Relaxed structures: P63/mmc Ta3AlC2(0001) on Pnma BeAl2O4(100)

6 cells of Ta3AlC2(0001) on 2 of BeAl2O4(100), with [1-100] along [010]; the film is strained by +2.3% and −4.5% in the plane and +0.9% along its normal. The learned potential PET-MAD placed the film on the substrate, for up to three pairs of terminations. DFT then relaxed up to 6 Å on each side of the interface, with the rest of the substrate held and the rest of the film rigid, and the same atoms of each slab alone.

The interface (44 Al, 16 Be, 24 C, 64 O and 36 Ta atoms), relaxed in r2SCAN+rVV10:
184
Lattice="0 5.4603 0 -8.8292 0 0 0 0 50.4" pbc="T T F"
O -5.521 0.085 6.902
O -1.106 0.085 6.902
O -5.522 2.645 6.902
O -1.108 2.645 6.902
Al -6.339 4.096 6.917
Al -1.924 4.096 6.917
Be -6.275 1.365 7.473
Be -1.861 1.365 7.473
O -7.775 1.364 7.739
O -3.361 1.364 7.739
O -7.763 4.095 7.839
O -3.348 4.095 7.839
Al -8.785 0.066 8.45
Al -4.371 0.066 8.45
Al -8.785 2.663 8.449
Al -4.37 2.663 8.449
O -5.514 1.365 9.107
O -1.099 1.365 9.107
O -5.372 4.095 9.258
O -0.958 4.095 9.258
Be -6.912 4.094 9.481
Be -2.497 4.094 9.481
O -7.696 2.83 10.037
O -3.281 2.83 10.037
O -7.696 5.359 10.038
O -3.281 5.359 10.038
Al -6.632 1.364 10.586
Al -2.217 1.364 10.586
Al -4.44 4.095 11.03
Al -0.026 4.095 11.03
O -5.489 0.083 11.625
O -1.075 0.083 11.625
O -5.489 2.647 11.625
O -1.075 2.647 11.625
O -7.562 1.365 12.309
Be -4.706 1.365 12.286
O -3.148 1.365 12.309
Be -0.291 1.365 12.286
O -7.763 4.095 12.527
O -3.348 4.095 12.527
Al -6.622 0 13.156
Al -2.207 0 13.156
Al -6.622 2.73 13.156
Al -2.207 2.73 13.156
O -5.481 1.365 13.786
O -1.067 1.365 13.786
Be -8.538 4.095 14.027
O -5.681 4.095 14.004
Be -4.123 4.095 14.027
O -1.267 4.095 14.004
O -7.755 2.813 14.688
O -3.34 2.813 14.688
O -7.755 5.377 14.688
O -3.34 5.377 14.688
Al -8.807 1.365 15.289
Al -4.392 1.365 15.289
Al -6.6 4.095 15.712
Al -2.185 4.095 15.712
O -5.547 0.083 16.313
O -1.133 0.083 16.313
O -5.547 2.647 16.313
O -1.133 2.647 16.313
O -7.889 1.365 16.998
Be -6.331 1.365 16.974
O -3.474 1.365 16.998
Be -1.916 1.365 16.974
O -7.688 4.095 17.216
O -3.274 4.095 17.216
Al -4.415 0 17.845
Al 0 0 17.845
Al -4.415 2.73 17.845
Al 0 2.73 17.845
O -5.555 1.365 18.474
O -1.141 1.365 18.474
Be -6.913 4.095 18.716
O -5.355 4.095 18.693
Be -2.499 4.095 18.716
O -0.941 4.095 18.693
O -7.697 2.813 19.377
O -3.282 2.813 19.377
O -7.697 5.377 19.377
O -3.282 5.377 19.377
Al -6.645 1.37 19.974
Al -2.231 1.36 19.975
Al -4.428 4.096 20.413
Al -0.016 4.093 20.415
O -5.487 0.097 20.954
O -1.074 0.075 20.98
O -1.074 2.632 20.956
O -5.489 2.654 20.981
Be -4.705 1.368 21.584
Be -0.293 1.362 21.581
O -7.568 1.375 21.727
O -3.151 1.353 21.719
O -7.753 4.118 21.962
O -3.339 4.072 21.959
Al -2.185 2.751 22.52
Al -6.59 5.434 22.511
Al -6.564 2.799 22.568
Al -2.153 5.39 22.568
O -5.512 1.358 23.081
O -1.098 1.369 23.081
O -1.194 4.022 23.307
O -5.606 4.164 23.306
Be -8.507 4.1 23.538
Be -4.088 4.094 23.541
O -7.66 2.802 24.12
O -3.248 5.399 24.108
O -3.479 2.776 24.245
O -7.904 5.401 24.263
Al -4.377 1.25 24.393
Al -8.78 1.478 24.375
Ta -7.273 2.741 26.446
Ta -5.806 0.056 26.535
Ta -1.389 2.727 26.521
Ta -4.295 2.78 26.51
Ta -2.848 5.431 26.452
Ta -8.723 5.456 26.52
C -5.801 1.826 27.748
C -2.857 1.792 27.727
C -7.268 4.51 27.735
C -1.383 4.549 27.747
C -4.33 4.582 27.749
C -8.733 1.818 27.759
Ta -7.268 0.877 29.075
Ta -4.313 0.89 29.054
Ta -1.393 0.88 29.053
Ta -8.74 3.617 29.058
Ta -5.799 3.616 29.062
Ta -2.855 3.623 29.055
C -7.268 2.677 30.392
C -4.321 2.679 30.396
C -1.386 2.674 30.389
C -8.742 5.408 30.397
C -5.794 5.408 30.393
C -2.852 5.409 30.396
Ta -8.74 1.742 31.672
Ta -5.797 1.742 31.672
Ta -2.854 1.742 31.672
Ta -7.268 4.472 31.672
Ta -4.325 4.472 31.672
Ta -1.382 4.472 31.672
Al -7.267 0.789 33.905
Al -4.324 0.789 33.905
Al -1.381 0.789 33.905
Al -8.739 3.519 33.905
Al -5.796 3.519 33.905
Al -2.853 3.519 33.905
Ta -8.74 1.743 36.139
Ta -5.797 1.743 36.139
Ta -2.854 1.743 36.139
Ta -7.268 4.473 36.139
Ta -4.325 4.473 36.139
Ta -1.382 4.473 36.139
C -7.268 2.683 37.424
C -4.325 2.683 37.424
C -1.382 2.683 37.424
C -8.74 5.413 37.424
C -5.797 5.413 37.424
C -2.854 5.413 37.424
Ta -7.268 0.885 38.738
Ta -4.325 0.885 38.738
Ta -1.382 0.885 38.738
Ta -8.74 3.615 38.738
Ta -5.797 3.615 38.738
Ta -2.854 3.615 38.738
C -8.742 1.817 40.056
C -5.798 1.817 40.056
C -2.856 1.817 40.056
C -7.27 4.547 40.056
C -4.327 4.547 40.056
C -1.384 4.547 40.056
Ta -8.743 0.03 41.32
Ta -5.8 0.03 41.32
Ta -2.857 0.03 41.32
Ta -7.271 2.76 41.32
Ta -4.328 2.76 41.32
Ta -1.385 2.76 41.32
Al -7.269 0.959 43.529
Al -4.326 0.959 43.529
Al -1.383 0.959 43.529
Al -8.741 3.689 43.529
Al -5.798 3.689 43.529
Al -2.855 3.689 43.529

The strained slab of P63/mmc Ta3AlC2(0001) alone (12 Al, 24 C and 36 Ta atoms), relaxed in r2SCAN+rVV10:
72
Lattice="0 5.4603 0 -8.8292 0 0 0 0 30.24" pbc="T T F"
Ta -8.706 0.027 6.626
Ta -5.763 0.028 6.626
Ta -2.82 0.027 6.626
Ta -7.234 2.758 6.626
Ta -4.291 2.758 6.626
Ta -1.348 2.757 6.626
C -8.706 1.811 7.848
C -5.763 1.812 7.849
C -2.82 1.811 7.849
C -7.234 4.542 7.849
C -4.291 4.542 7.849
C -1.348 4.542 7.849
Ta -7.234 0.88 9.169
Ta -4.291 0.88 9.169
Ta -1.348 0.88 9.17
Ta -8.706 3.61 9.169
Ta -5.763 3.61 9.169
Ta -2.819 3.61 9.169
C -7.234 2.671 10.509
C -4.291 2.671 10.509
C -1.348 2.671 10.509
C -8.706 5.401 10.508
C -5.763 5.401 10.508
C -2.819 5.401 10.508
Ta -8.706 1.724 11.788
Ta -5.763 1.724 11.788
Ta -2.819 1.724 11.788
Ta -7.234 4.454 11.788
Ta -4.291 4.454 11.788
Ta -1.348 4.454 11.788
Al -7.233 0.771 14.021
Al -4.29 0.771 14.021
Al -1.347 0.771 14.021
Al -8.704 3.501 14.021
Al -5.761 3.501 14.021
Al -2.818 3.501 14.021
Ta -8.705 1.726 16.255
Ta -5.762 1.726 16.255
Ta -2.819 1.726 16.255
Ta -7.234 4.456 16.255
Ta -4.291 4.456 16.255
Ta -1.348 4.456 16.255
C -7.234 2.666 17.54
C -4.291 2.666 17.54
C -1.348 2.666 17.54
C -8.706 5.396 17.54
C -5.762 5.396 17.54
C -2.819 5.396 17.54
Ta -7.234 0.868 18.854
Ta -4.291 0.868 18.854
Ta -1.348 0.868 18.854
Ta -8.705 3.598 18.854
Ta -5.762 3.598 18.854
Ta -2.819 3.598 18.854
C -8.707 1.799 20.172
C -5.764 1.799 20.172
C -2.821 1.799 20.172
C -7.236 4.529 20.172
C -4.293 4.529 20.172
C -1.349 4.529 20.172
Ta -8.709 0.012 21.436
Ta -5.765 0.012 21.436
Ta -2.822 0.012 21.436
Ta -7.237 2.743 21.436
Ta -4.294 2.743 21.436
Ta -1.351 2.743 21.436
Al -7.235 0.942 23.645
Al -4.292 0.942 23.645
Al -1.349 0.942 23.645
Al -8.707 3.672 23.645
Al -5.763 3.672 23.645
Al -2.82 3.672 23.645

The interface (44 Al, 16 Be, 24 C, 64 O and 36 Ta atoms), relaxed in r2SCAN+rVV10:
184
Lattice="0 5.4603 0 -8.8292 0 0 0 0 50.4" pbc="T T F"
O -5.521 0.085 6.964
O -1.106 0.085 6.964
O -5.522 2.645 6.964
O -1.108 2.645 6.964
Al -6.339 4.096 6.979
Al -1.924 4.096 6.979
Be -6.275 1.365 7.535
Be -1.861 1.365 7.535
O -7.775 1.364 7.801
O -3.361 1.364 7.801
O -7.763 4.095 7.901
O -3.348 4.095 7.901
Al -8.785 0.066 8.511
Al -4.371 0.066 8.511
Al -8.785 2.663 8.511
Al -4.37 2.663 8.511
O -5.514 1.365 9.169
O -1.099 1.365 9.169
O -5.372 4.095 9.32
O -0.958 4.095 9.32
Be -6.912 4.094 9.543
Be -2.497 4.094 9.543
O -7.696 2.83 10.099
O -3.281 2.83 10.099
O -7.696 5.359 10.1
O -3.281 5.359 10.1
Al -6.632 1.364 10.648
Al -2.217 1.364 10.648
Al -4.44 4.095 11.092
Al -0.026 4.095 11.092
O -5.489 0.083 11.686
O -1.075 0.083 11.686
O -5.489 2.647 11.686
O -1.075 2.647 11.686
Be -4.706 1.365 12.347
Be -0.291 1.365 12.347
O -7.562 1.365 12.371
O -3.148 1.365 12.371
O -7.763 4.095 12.589
O -3.348 4.095 12.589
Al -6.622 0 13.219
Al -2.207 0 13.219
Al -6.622 2.73 13.219
Al -2.207 2.73 13.219
O -5.481 1.365 13.848
O -1.067 1.365 13.848
Be -8.538 4.095 14.089
O -5.681 4.095 14.066
Be -4.123 4.095 14.089
O -1.267 4.095 14.066
O -7.755 2.813 14.75
O -3.34 2.813 14.75
O -7.755 5.377 14.75
O -3.34 5.377 14.75
Al -8.807 1.365 15.351
Al -4.392 1.365 15.351
Al -6.6 4.095 15.774
Al -2.185 4.095 15.774
O -5.547 0.083 16.375
O -1.133 0.083 16.375
O -5.547 2.647 16.375
O -1.133 2.647 16.375
Be -6.331 1.365 17.036
Be -1.916 1.365 17.036
O -7.889 1.365 17.06
O -3.474 1.365 17.06
O -7.688 4.095 17.278
O -3.274 4.095 17.278
Al -4.415 0 17.907
Al 0 0 17.907
Al -4.415 2.73 17.907
Al 0 2.73 17.907
O -5.555 1.365 18.536
O -1.141 1.365 18.536
Be -6.913 4.095 18.778
O -5.355 4.095 18.754
Be -2.499 4.095 18.778
O -0.941 4.095 18.754
O -7.697 2.813 19.439
O -3.282 2.813 19.439
O -7.697 5.377 19.439
O -3.282 5.377 19.439
Al -6.645 1.332 20.032
Al -2.233 1.397 20.024
Al -4.434 4.11 20.486
Al -0.015 4.078 20.481
O -1.038 0.119 20.979
O -5.46 2.608 20.997
O -1.113 2.671 21.045
O -5.533 0.057 21.057
Be -4.723 1.302 21.683
Be -0.306 1.425 21.676
O -7.583 1.374 21.788
O -3.172 1.351 21.774
O -7.803 4.024 22.068
O -3.384 4.164 22.051
Al -2.118 5.408 22.421
Al -6.538 2.773 22.451
Al -2.268 2.788 22.683
Al -6.683 5.399 22.707
O -1.152 1.366 23.141
O -5.563 1.355 23.175
O -5.7 4.02 23.387
O -1.288 4.166 23.373
Be -8.631 4.062 23.797
Be -4.231 4.113 23.861
O -3.372 2.756 24.19
O -7.807 5.42 24.209
Al -0.205 1.164 24.606
Al -4.596 1.565 24.635
O -8.305 2.793 24.767
O -3.959 5.362 24.864
Al -8.41 2.898 26.61
Al -1.176 0.214 26.708
Al -2.642 2.679 26.671
Al -4.057 5.317 26.711
Al -7.016 0.047 26.753
Al -5.498 2.622 26.752
Ta -6.997 3.693 28.839
Ta -1.119 3.719 28.799
Ta -5.532 0.939 28.916
Ta -8.476 0.99 28.875
Ta -2.604 0.965 28.871
Ta -4.06 3.672 28.884
C -1.122 1.899 30.138
C -8.483 4.622 30.132
C -2.579 4.618 30.145
C -7.002 1.899 30.155
C -4.066 1.883 30.171
C -5.535 4.599 30.163
Ta -7.006 0.085 31.473
Ta -4.061 0.084 31.477
Ta -1.118 0.087 31.469
Ta -8.477 2.826 31.453
Ta -5.535 2.822 31.467
Ta -2.587 2.819 31.464
C -8.476 1.026 32.781
C -5.533 1.026 32.781
C -2.59 1.026 32.781
C -7.005 3.756 32.781
C -4.061 3.756 32.781
C -1.118 3.756 32.781
Ta -7.005 1.968 34.065
Ta -4.062 1.968 34.065
Ta -1.119 1.968 34.065
Ta -8.476 4.698 34.065
Ta -5.533 4.698 34.065
Ta -2.59 4.698 34.065
Al -7.003 0.186 36.297
Al -4.06 0.186 36.297
Al -1.117 0.186 36.297
Al -8.475 2.917 36.297
Al -5.532 2.917 36.297
Al -2.589 2.917 36.297
Ta -7.003 1.966 38.53
Ta -4.06 1.966 38.53
Ta -1.117 1.966 38.53
Ta -8.475 4.697 38.53
Ta -5.532 4.697 38.53
Ta -2.589 4.697 38.53
C -8.474 1.017 39.808
C -5.531 1.017 39.808
C -2.588 1.017 39.808
C -7.002 3.747 39.808
C -4.059 3.747 39.808
C -1.116 3.747 39.808
Ta -7.003 0.074 41.142
Ta -4.06 0.074 41.142
Ta -1.117 0.074 41.142
Ta -8.475 2.804 41.142
Ta -5.532 2.804 41.142
Ta -2.588 2.804 41.142
C -7.001 1.884 42.454
C -4.058 1.884 42.454
C -1.115 1.884 42.454
C -8.473 4.614 42.454
C -5.53 4.614 42.454
C -2.587 4.614 42.454
Ta -8.471 0.964 43.719
Ta -5.528 0.964 43.719
Ta -2.585 0.964 43.719
Ta -7 3.694 43.719
Ta -4.057 3.694 43.719
Ta -1.114 3.694 43.719

The strained slab of P63/mmc Ta3AlC2(0001) alone (12 Al, 24 C and 36 Ta atoms), relaxed in r2SCAN+rVV10:
72
Lattice="0 5.4603 0 -8.8292 0 0 0 0 30.24" pbc="T T F"
Al -6.941 0.088 6.558
Al -3.999 0.088 6.558
Al -1.056 0.087 6.558
Al -8.413 2.818 6.558
Al -5.47 2.818 6.558
Al -2.527 2.818 6.558
Ta -8.413 1.031 8.795
Ta -5.47 1.031 8.795
Ta -2.527 1.031 8.795
Ta -6.942 3.761 8.795
Ta -3.999 3.761 8.795
Ta -1.056 3.761 8.795
C -6.942 1.958 10.07
C -3.999 1.958 10.07
C -1.056 1.958 10.07
C -8.413 4.688 10.07
C -5.47 4.688 10.07
C -2.527 4.688 10.07
Ta -6.942 0.161 11.393
Ta -3.999 0.161 11.393
Ta -1.056 0.161 11.393
Ta -8.414 2.891 11.393
Ta -5.471 2.891 11.393
Ta -2.527 2.89 11.393
C -8.413 1.099 12.702
C -5.47 1.099 12.702
C -2.527 1.099 12.702
C -6.942 3.829 12.702
C -3.999 3.829 12.702
C -1.056 3.829 12.702
Ta -6.942 2.041 13.986
Ta -3.999 2.041 13.986
Ta -1.056 2.041 13.986
Ta -8.414 4.771 13.986
Ta -5.471 4.771 13.986
Ta -2.527 4.771 13.986
Al -6.941 0.26 16.218
Al -3.998 0.26 16.218
Al -1.055 0.26 16.218
Al -8.412 2.99 16.218
Al -5.469 2.99 16.218
Al -2.526 2.99 16.218
Ta -6.941 2.04 18.452
Ta -3.998 2.04 18.452
Ta -1.055 2.04 18.452
Ta -8.412 4.77 18.452
Ta -5.469 4.77 18.452
Ta -2.526 4.77 18.452
C -8.411 1.09 19.73
C -5.468 1.09 19.73
C -2.525 1.09 19.73
C -6.94 3.821 19.73
C -3.997 3.821 19.73
C -1.054 3.821 19.73
Ta -6.94 0.147 21.063
Ta -3.997 0.147 21.063
Ta -1.054 0.147 21.063
Ta -8.412 2.877 21.063
Ta -5.469 2.877 21.063
Ta -2.526 2.877 21.063
C -6.939 1.958 22.376
C -3.996 1.958 22.376
C -1.053 1.958 22.376
C -8.41 4.688 22.376
C -5.467 4.688 22.376
C -2.524 4.688 22.376
Ta -8.409 1.038 23.641
Ta -5.466 1.038 23.641
Ta -2.522 1.038 23.641
Ta -6.937 3.768 23.641
Ta -3.994 3.768 23.641
Ta -1.051 3.768 23.641
